Relaxed structures: R-3c TeO3(01-12) on F-43m BAs(110)

2 cells of TeO3(01-12) on 3 of BAs(110), with [2-1-10] along [001]; the film is strained by −2.1% and −2.1% in the plane and −0.6% along its normal. The learned potential PET-MAD placed the film on the substrate, for up to three pairs of terminations. DFT then relaxed up to 6 Å on each side of the interface, with the rest of the substrate held and the rest of the film rigid, and the same atoms of each slab alone.

The interface (42 As, 42 B, 72 O and 24 Te atoms), relaxed in r2SCAN+rVV10:
180
Lattice="0 4.7805 0 -10.1409 0 0 0 0 57.6" pbc="T T F"
As -6.764 1.116 6.539
As -3.384 1.116 6.539
As -0.003 1.116 6.539
B -8.454 2.119 7.066
B -5.073 2.119 7.066
B -1.693 2.119 7.066
As -8.451 3.611 8.38
As -5.071 3.611 8.38
As -1.69 3.611 8.38
B -6.762 4.776 8.365
B -3.381 4.776 8.365
B -0.001 4.776 8.365
As -10.138 1.188 10.066
As -6.758 1.188 10.066
As -3.378 1.188 10.066
B -8.448 2.383 10.083
B -5.068 2.383 10.083
B -1.688 2.383 10.083
B -6.761 0 11.758
B -3.38 0 11.758
B 0 0 11.758
As -8.451 3.585 11.758
As -5.07 3.585 11.758
As -1.69 3.585 11.758
As -6.761 1.195 13.449
As -3.38 1.195 13.449
As 0 1.195 13.449
B -8.451 2.39 13.449
B -5.07 2.39 13.449
B -1.69 2.39 13.449
B -6.761 0 15.139
B -3.38 0 15.139
B 0 0 15.139
As -8.451 3.585 15.139
As -5.07 3.585 15.139
As -1.69 3.585 15.139
As -6.761 1.195 16.829
As -3.38 1.195 16.829
As 0 1.195 16.829
B -8.451 2.39 16.829
B -5.07 2.39 16.829
B -1.69 2.39 16.829
B -6.761 0 18.519
B -3.38 0 18.519
B 0 0 18.519
As -8.451 3.585 18.519
As -5.07 3.585 18.519
As -1.69 3.585 18.519
As -6.761 1.195 20.209
As -3.38 1.195 20.209
As 0 1.195 20.209
B -8.451 2.39 20.209
B -5.07 2.39 20.209
B -1.69 2.39 20.209
B -6.761 0 21.899
B -3.38 0 21.899
B 0 0 21.899
As -8.451 3.585 21.899
As -5.07 3.585 21.899
As -1.69 3.585 21.899
As -6.761 1.195 23.589
As -3.38 1.195 23.589
As 0 1.195 23.589
B -8.451 2.39 23.589
B -5.07 2.39 23.589
B -1.69 2.39 23.589
B -10.138 0.009 25.308
As -8.462 3.586 25.276
As -5.071 3.593 25.27
As -1.681 3.591 25.276
B -6.768 4.777 25.276
B -3.383 4.777 25.262
As -6.767 1.23 26.917
As -3.376 1.223 26.948
B -1.674 2.378 26.939
As -0.017 1.168 27.042
B -8.474 2.415 27
B -5.083 2.419 26.973
B -3.412 4.521 28.304
As -8.432 3.687 28.605
B -6.784 0.223 28.744
As -1.734 3.46 28.69
As -5.13 3.628 28.688
B -0.039 4.763 28.959
O -6.75 1.269 29.658
O -2.159 2.059 29.749
O -10.102 0.683 30.144
O -2.238 4.313 30.928
O -4.773 0.318 31.066
O -7.181 4.064 31.143
Te -1.492 1.12 31.509
Te -6.438 0.925 31.631
Te -8.942 3.329 31.592
Te -3.999 3.271 31.563
O -8.194 1.61 31.956
O -5.676 2.522 32.241
O -0.528 2.542 32.155
O -3.024 1.75 32.328
O -1.102 0.234 33.241
O -3.745 4.03 33.32
O -6.282 0.205 33.385
O -8.763 4.002 33.352
O -4.465 1.743 34.588
O -9.524 1.75 34.566
O -7.005 2.487 34.566
O -1.904 2.52 34.585
Te -6.078 0.923 35.128
Te -1.006 0.917 35.072
Te -8.607 3.312 35.13
Te -3.541 3.315 35.098
O -7.716 0.128 35.631
O -2.646 0.128 35.631
O -5.156 4.129 35.661
O -0.085 4.129 35.661
O -5.971 1.65 36.883
O -0.9 1.65 36.883
O -8.417 2.583 36.878
O -3.347 2.583 36.878
O -9.23 0.105 38.097
O -4.16 0.105 38.097
O -6.673 4.106 38.127
O -1.602 4.106 38.127
Te -5.784 0.921 38.643
Te -0.713 0.921 38.643
Te -8.321 3.312 38.644
Te -3.25 3.312 38.644
O -7.408 1.739 39.189
O -2.337 1.739 39.189
O -9.968 2.518 39.158
O -4.898 2.518 39.158
O -5.598 0.193 40.406
O -0.528 0.193 40.406
O -8.223 4.04 40.41
O -3.152 4.04 40.41
O -6.412 2.495 41.625
O -1.341 2.495 41.625
O -8.925 1.715 41.655
O -3.854 1.715 41.655
Te -5.502 0.921 42.172
Te -0.432 0.921 42.172
Te -8.036 3.311 42.171
Te -2.965 3.311 42.171
O -7.15 0.128 42.686
O -2.079 0.128 42.686
O -9.66 4.129 42.717
O -4.589 4.129 42.717
O -5.404 1.65 43.938
O -0.334 1.65 43.938
O -7.85 2.583 43.934
O -2.78 2.583 43.934
O -8.664 0.105 45.153
O -3.593 0.105 45.153
O -6.106 4.106 45.183
O -1.036 4.106 45.183
Te -5.22 0.926 45.668
Te -0.149 0.926 45.668
Te -7.744 3.313 45.759
Te -2.673 3.313 45.759
O -6.83 1.717 46.307
O -1.76 1.717 46.307
O -9.381 2.484 46.281
O -4.311 2.484 46.281
O -10.116 0.11 47.409
O -5.045 0.11 47.409
O -7.573 4.01 47.591
O -2.503 4.01 47.591
O -8.331 1.774 48.679
O -3.26 1.774 48.679
O -5.699 2.56 48.8
O -0.629 2.56 48.8
Te -9.94 0.884 49.088
Te -4.869 0.884 49.088
Te -7.393 3.303 49.46
Te -2.323 3.303 49.46
O -6.445 0.205 49.885
O -1.375 0.205 49.885
O -9.009 4.296 50.006
O -3.938 4.296 50.006
O -7.319 2.628 51.125
O -2.248 2.628 51.125

The strained slab of R-3c TeO3(01-12) alone (72 O and 24 Te atoms), relaxed in r2SCAN+rVV10:
96
Lattice="0 4.7805 0 -10.1409 0 0 0 0 34.56" pbc="T T F"
O -6.535 1.662 6.596
O -1.465 1.662 6.596
O -9.89 4.767 7.736
O -4.82 4.767 7.736
O -7.387 4.087 7.865
O -2.316 4.086 7.865
Te -6.44 0.989 8.233
Te -1.369 0.989 8.234
Te -8.959 3.396 8.615
Te -3.888 3.396 8.615
O -8.121 1.741 8.92
O -3.05 1.741 8.92
O -5.48 2.503 9.017
O -0.41 2.503 9.018
O -6.261 0.301 10.124
O -1.191 0.3 10.124
O -8.796 4.159 10.292
O -3.725 4.16 10.292
O -9.538 1.825 11.444
O -4.467 1.825 11.444
O -7.017 2.573 11.418
O -1.946 2.573 11.418
Te -6.095 0.981 11.929
Te -1.024 0.981 11.929
Te -8.618 3.375 12.028
Te -3.547 3.375 12.027
O -7.728 0.194 12.503
O -2.658 0.194 12.503
O -5.168 4.194 12.534
O -0.097 4.194 12.534
O -5.983 1.716 13.755
O -0.912 1.716 13.755
O -8.429 2.649 13.751
O -3.358 2.649 13.751
O -9.242 0.171 14.97
O -4.171 0.171 14.97
O -6.684 4.171 15
O -1.614 4.171 15
Te -5.795 0.986 15.516
Te -0.725 0.986 15.516
Te -8.332 3.377 15.517
Te -3.262 3.377 15.517
O -9.98 2.584 16.031
O -4.91 2.584 16.031
O -7.419 1.804 16.062
O -2.349 1.804 16.062
O -5.61 0.259 17.279
O -0.54 0.259 17.279
O -8.235 4.106 17.283
O -3.164 4.106 17.283
O -8.936 1.781 18.528
O -3.866 1.781 18.528
O -6.423 2.561 18.498
O -1.353 2.561 18.498
Te -5.514 0.987 19.045
Te -0.443 0.987 19.045
Te -8.047 3.376 19.044
Te -2.977 3.376 19.044
O -7.162 0.194 19.559
O -2.091 0.194 19.559
O -9.671 4.194 19.59
O -4.601 4.194 19.59
O -5.416 1.716 20.811
O -0.345 1.716 20.811
O -7.862 2.649 20.806
O -2.792 2.649 20.806
O -8.675 0.171 22.025
O -3.605 0.171 22.025
O -6.118 4.171 22.055
O -1.047 4.171 22.055
Te -5.232 0.992 22.54
Te -0.161 0.992 22.54
Te -7.755 3.378 22.632
Te -2.685 3.378 22.632
O -6.842 1.783 23.18
O -1.772 1.783 23.18
O -9.393 2.549 23.154
O -4.322 2.549 23.154
O -10.128 0.175 24.282
O -5.057 0.175 24.282
O -7.585 4.076 24.463
O -2.514 4.076 24.463
O -8.342 1.84 25.552
O -3.272 1.84 25.552
O -5.711 2.625 25.673
O -0.641 2.625 25.673
Te -9.951 0.95 25.96
Te -4.881 0.95 25.96
Te -7.405 3.369 26.333
Te -2.335 3.369 26.333
O -6.457 0.271 26.757
O -1.387 0.271 26.757
O -9.02 4.362 26.878
O -3.95 4.362 26.878
O -7.33 2.693 27.998
O -2.26 2.693 27.998
